Relaxed surfaces of MoOs2Ir2 (R-3m)

Miller indices refer to the conventional cell with roughly a = 2.7 Å, c = 32.8 Å. A slab's termination, or an adsorbate's site, needn't be the most stable one. Unless it was free, the lattice is the bulk crystal's, which may come from another functional.

A (0001) slab (2 Ir, 1 Mo and 2 Os atoms), relaxed in RPBE:
5
Lattice="2.7655 0 0 -1.3828 2.395 0 0 0 23.4525" pbc="T T F"
Ir 0 0 7.339
Os 0 1.597 9.479
Mo 0 0 11.726
Os 1.383 0.798 13.973
Ir 0 0 16.113

A (0001) slab with N added as an adsorbate (8 Ir, 4 Mo, 1 N and 8 Os atoms), relaxed in RPBE with the first 12 atoms held:
21
Lattice="5.5311 0 0 -2.7655 4.79 0 0 0 23.4525" pbc="T T F"
Ir 0 0 6.089
Ir 2.766 0 6.089
Ir -1.383 2.395 6.089
Ir 1.383 2.395 6.089
Os 0 1.597 8.229
Os 2.766 1.597 8.229
Os -1.383 3.992 8.229
Os 1.383 3.992 8.229
Mo 0 0 10.476
Mo 2.766 0 10.476
Mo -1.383 2.395 10.476
Mo 1.383 2.395 10.476
Os 2.765 3.193 12.645
Os 1.356 0.814 12.759
Os 4.175 0.814 12.759
Os 0 3.162 12.759
Ir 2.765 0 14.853
Ir 0 0.059 14.959
Ir -1.332 2.365 14.959
Ir 1.331 2.365 14.959
N 2.766 3.193 16.037

A (0001) slab with N added as an adsorbate (8 Ir, 4 Mo, 1 N and 8 Os atoms), relaxed in RPBE with the first 12 atoms held:
21
Lattice="5.5311 0 0 -2.7655 4.79 0 0 0 23.4525" pbc="T T F"
Ir 0 0 6.089
Ir 2.766 0 6.089
Ir -1.383 2.395 6.089
Ir 1.383 2.395 6.089
Os 0 1.597 8.229
Os 2.766 1.597 8.229
Os -1.383 3.992 8.229
Os 1.383 3.992 8.229
Mo 0 0 10.476
Mo 2.766 0 10.476
Mo -1.383 2.395 10.476
Mo 1.383 2.395 10.476
Os 1.383 0.778 12.705
Os 4.148 0.798 12.693
Os -0.017 3.203 12.705
Os 2.783 3.203 12.705
Ir 1.383 2.395 14.845
Ir 2.837 0.041 14.954
Ir 5.459 0.041 14.954
Ir 4.148 2.312 14.954
N -1.383 3.992 15.986

A (0001) slab with O added as an adsorbate (8 Ir, 4 Mo, 1 O and 8 Os atoms), relaxed in RPBE with the first 12 atoms held:
21
Lattice="5.5311 0 0 -2.7655 4.79 0 0 0 23.4525" pbc="T T F"
Ir 0 0 6.089
Ir 2.766 0 6.089
Ir -1.383 2.395 6.089
Ir 1.383 2.395 6.089
Os 0 1.597 8.229
Os 2.766 1.597 8.229
Os -1.383 3.992 8.229
Os 1.383 3.992 8.229
Mo 0 0 10.476
Mo 2.766 0 10.476
Mo -1.383 2.395 10.476
Mo 1.383 2.395 10.476
Os 1.363 0.81 12.745
Os 4.168 0.81 12.745
Os 0 3.17 12.745
Os 2.766 3.193 12.681
Ir 2.766 0 14.855
Ir 1.391 2.4 14.91
Ir 4.14 2.399 14.91
Ir 2.765 4.781 14.91
O 2.766 3.193 16.293

A (0001) slab with O added as an adsorbate (8 Ir, 4 Mo, 1 O and 8 Os atoms), relaxed in RPBE with the first 12 atoms held:
21
Lattice="5.5311 0 0 -2.7655 4.79 0 0 0 23.4525" pbc="T T F"
Ir 0 0 6.089
Ir 2.766 0 6.089
Ir -1.383 2.395 6.089
Ir 1.383 2.395 6.089
Os 0 1.597 8.229
Os 2.766 1.597 8.229
Os -1.383 3.992 8.229
Os 1.383 3.992 8.229
Mo 0 0 10.476
Mo 2.766 0 10.476
Mo -1.383 2.395 10.476
Mo 1.383 2.395 10.476
Os 1.4 0.789 12.722
Os 4.131 0.789 12.722
Os 0 3.213 12.722
Os 2.766 3.193 12.752
Ir 2.766 0 14.865
Ir 0 0.051 14.882
Ir -1.338 2.369 14.882
Ir 1.338 2.369 14.882
O 0 1.597 16.351
